Relaxed point defects in TaSb11Li4O32 (Fmmm)

Each is one defect in a periodic cell, named by the atoms that it adds and removes. Nearby atoms may have rearranged, and its site needn't be the most stable one. Unless it was free, the lattice is the bulk crystal's, which may come from another functional.

Sb in place of one Li atom (Li7O64Sb23Ta2, charge +2), loosely relaxed in r2SCAN:
96
Lattice="6.7075 6.4919 0 -6.7075 6.4919 0 0 0 12.3368" pbc="T T T"
O -1.3 3.227 0.001
O -1.302 9.755 0.001
O -0.005 1.257 1.524
Sb 0 3.315 1.464
O 0 5.249 1.503
O 0 7.735 1.504
Sb 0 9.669 1.462
O -0.005 11.726 1.525
O -3.394 4.543 1.594
O 3.392 4.542 1.594
Sb -3.314 6.492 1.558
Sb 3.313 6.492 1.555
O -3.395 8.441 1.594
O 3.392 8.442 1.594
Sb -3.354 3.246 3.077
O -1.268 3.224 3.076
O 1.267 3.225 3.073
Sb 3.353 3.246 3.077
O -4.725 6.492 3.082
O -2.08 6.492 3.078
Li -0.001 6.492 3.097
O 2.079 6.492 3.078
O 4.723 6.492 3.08
Sb 6.707 6.491 3.053
O -1.267 9.759 3.076
O 1.266 9.757 3.073
O 0 1.249 4.618
O -3.375 4.54 4.561
O 3.373 4.54 4.56
Sb -3.293 6.492 4.613
Sb 3.292 6.492 4.613
O -3.375 8.443 4.561
O 3.374 8.443 4.56
O 0 11.734 4.619
Sb -0.001 3.323 4.694
O 0.001 5.244 4.703
O 0.002 7.739 4.702
Sb -0.001 9.66 4.696
Li -3.353 3.246 6.179
O -1.3 3.179 6.155
O 1.3 3.18 6.153
Li 3.354 3.246 6.179
O -4.648 6.492 6.173
O -2.074 6.492 6.208
Ta 0 6.492 6.225
O 2.073 6.492 6.21
O 4.647 6.492 6.168
O -1.3 9.804 6.155
O 1.301 9.803 6.153
Sb 0 -0.001 6.299
Sb 0.001 3.231 7.649
O -0.002 5.177 7.614
O -0.002 7.806 7.614
Sb 0.001 9.753 7.648
O 0.002 1.288 7.727
O 0.002 11.696 7.728
O -3.37 4.526 7.768
O 3.367 4.527 7.767
Sb -3.374 6.492 7.8
Sb 3.373 6.492 7.8
O -3.371 8.458 7.769
O 3.367 8.457 7.768
Li 0 -0.001 9.241
O -2.035 6.492 9.237
Li 0.001 6.492 9.243
O 2.036 6.492 9.239
Sb -3.354 3.246 9.259
Sb 3.354 3.247 9.259
O -1.27 3.257 9.262
O 1.269 3.254 9.262
O -4.686 6.492 9.279
O 4.687 6.492 9.275
O -1.269 9.727 9.262
O 1.268 9.731 9.262
O 3.349 4.528 10.75
Sb -3.334 6.492 10.709
Sb 3.337 6.491 10.708
O -3.346 8.455 10.75
O 3.35 8.455 10.749
Sb -0.002 3.32 10.848
O -3.345 4.528 10.75
O -0.001 5.246 10.839
O -0.001 7.738 10.838
O 0.001 1.33 10.862
Sb -0.002 9.665 10.85
O 0.001 11.654 10.863
Ta -6.705 6.491 12.129
Li -3.354 3.246 12.325
O 1.298 3.228 12.336
Li 3.353 3.246 12.325
O -4.654 6.492 12.321
O -2.068 6.492 12.318
Sb 0 6.492 12.329
O 2.067 6.492 12.318
O 4.654 6.492 12.317
O 1.3 9.754 12.335

Sb in place of one Li atom (Li7O64Sb23Ta2, charge +3, atomic moments summing to 0.9 μB), loosely relaxed in r2SCAN:
96
Lattice="6.7075 6.4919 0 -6.7075 6.4919 0 0 0 12.3368" pbc="T T T"
O -1.3 3.225 0.008
O 1.299 3.225 0.007
Sb 0 6.491 0.003
O -1.299 9.757 0.008
O 1.298 9.757 0.007
O -0.002 1.254 1.535
Sb 0 3.315 1.467
O 0 5.248 1.512
O 0 7.736 1.512
Sb 0 9.669 1.469
O -0.002 11.73 1.535
O -3.397 4.54 1.6
O 3.395 4.54 1.6
Sb -3.317 6.492 1.559
Sb 3.316 6.492 1.558
O -3.396 8.443 1.6
O 3.394 8.444 1.6
Sb -0.001 -0.001 3.055
Sb -3.354 3.246 3.08
O -1.264 3.22 3.079
O 1.263 3.221 3.078
Sb 3.353 3.246 3.08
O -4.733 6.492 3.084
O -2.088 6.492 3.08
Li -0.001 6.492 3.101
O 2.088 6.492 3.08
O 4.733 6.492 3.082
O -1.264 9.764 3.081
O 1.264 9.763 3.079
O 0 1.242 4.617
O -3.376 4.539 4.561
O 3.375 4.539 4.561
Sb -3.301 6.492 4.61
Sb 3.3 6.492 4.61
O -3.376 8.444 4.561
O 3.375 8.444 4.561
O 0 11.742 4.617
Sb -0.001 3.326 4.693
O 0 5.243 4.698
O 0.001 7.741 4.698
Sb -0.001 9.658 4.694
O -1.3 3.172 6.147
O 1.299 3.172 6.146
O -1.3 9.811 6.148
O 1.299 9.811 6.147
Li -3.354 3.246 6.181
Li 3.353 3.246 6.181
O -4.654 6.492 6.162
O -2.085 6.492 6.2
Ta 0 6.492 6.221
O 2.085 6.492 6.201
O 4.654 6.492 6.16
Sb 0 0 6.282
Sb 0 3.225 7.645
O -0.001 5.172 7.602
O -0.001 7.811 7.603
Sb 0 9.758 7.646
O 0 1.279 7.71
O 0 11.705 7.71
O -3.37 4.526 7.764
O 3.369 4.526 7.764
Sb -3.376 6.492 7.8
Sb 3.376 6.492 7.8
O -3.371 8.458 7.765
O 3.369 8.457 7.764
Li 0 -0.001 9.233
O -2.033 6.492 9.234
Li 0 6.492 9.248
O 2.033 6.492 9.234
Sb -3.354 3.246 9.257
Sb 3.353 3.246 9.257
O -1.265 3.252 9.259
O 1.264 3.25 9.258
O -4.685 6.492 9.278
O 4.685 6.492 9.277
O -1.266 9.732 9.258
O 1.265 9.734 9.258
O -3.342 4.527 10.749
O 3.343 4.527 10.749
Sb -3.331 6.492 10.707
Sb 3.332 6.492 10.707
O -3.342 8.456 10.749
O 3.343 8.456 10.748
O -0.001 5.246 10.846
O 0 7.737 10.846
O 0 1.33 10.866
Sb -0.001 3.319 10.852
Sb -0.001 9.665 10.85
O 0 11.654 10.868
Ta 0.001 0.001 12.131
Li 3.355 3.246 12.323
O -4.648 6.492 12.329
O -2.071 6.492 12.325
O 2.07 6.492 12.326
O 4.648 6.492 12.327
Li 3.352 9.738 12.323
